Relaxed structures from a DFT study of gaseous LaMeCl2; name: dichloro(methyl)lanthanum

They can include metastable forms and fragments. An ion may have rearranged or come apart. Learned potentials proposed many of the starting structures.

The neutral form of LaMeCl2 (1 C, 2 Cl, 3 H and 1 La atoms, singlet), relaxed in ωB97X-D3(BJ):
7
pbc="F F F"
La -0.024 0.671 1.157
C -0.069 -0.924 -0.714
H -0.825 -0.671 -1.467
H 0.896 -0.998 -1.232
H -0.31 -1.938 -0.358
Cl 2.392 1.563 1.561
Cl -2.059 2.298 1.053

The cation of LaMeCl2 (1 C, 2 Cl, 3 H and 1 La atoms, charge +1, doublet), relaxed in ωB97X-D3(BJ):
7
pbc="F F F"
La -0.089 0.716 1.761
C -0.073 -1.153 -1.001
H -0.845 -0.545 -1.463
H 0.968 -0.937 -1.22
H -0.337 -2.139 -0.631
Cl 2.199 1.667 1.446
Cl -1.823 2.391 1.107

The anion of LaMeCl2 (1 C, 2 Cl, 3 H and 1 La atoms, charge -1, doublet), relaxed in ωB97X-D3(BJ):
7
pbc="F F F"
La -0.163 0.375 1.333
C -0.02 -0.798 -0.893
H -0.885 -0.62 -1.548
H 0.882 -0.54 -1.465
H 0.02 -1.883 -0.701
Cl 2.279 1.253 2.009
Cl -2.114 2.213 1.266

The neutral form of LaMeCl (1 C, 1 Cl, 3 H and 1 La atoms, doublet), relaxed in ωB97X-D3(BJ):
6
pbc="F F F"
La -0.654 0.358 -1.578
C -0.245 -0.35 0.744
H -0.233 -1.448 0.829
H 0.705 0.005 1.163
H -1.039 0.007 1.42
Cl 1.466 1.428 -2.578

The cation of LaMeCl (1 C, 1 Cl, 3 H and 1 La atoms, charge +1, singlet), relaxed in ωB97X-D3(BJ):
6
pbc="F F F"
La -0.907 0.596 -1.377
C -0.172 -0.23 0.748
H 0.313 -1.216 0.667
H 0.576 0.425 1.219
H -0.992 -0.344 1.475
Cl 1.182 0.769 -2.732

The anion of LaMeCl (1 C, 1 Cl, 3 H and 1 La atoms, charge -1, singlet), relaxed in ωB97X-D3(BJ):
6
pbc="F F F"
La -0.507 0.401 -1.602
C -0.285 -0.374 0.77
H -0.369 -1.474 0.8
H 0.634 -0.107 1.309
H -1.131 0.026 1.357
Cl 1.658 1.528 -2.633
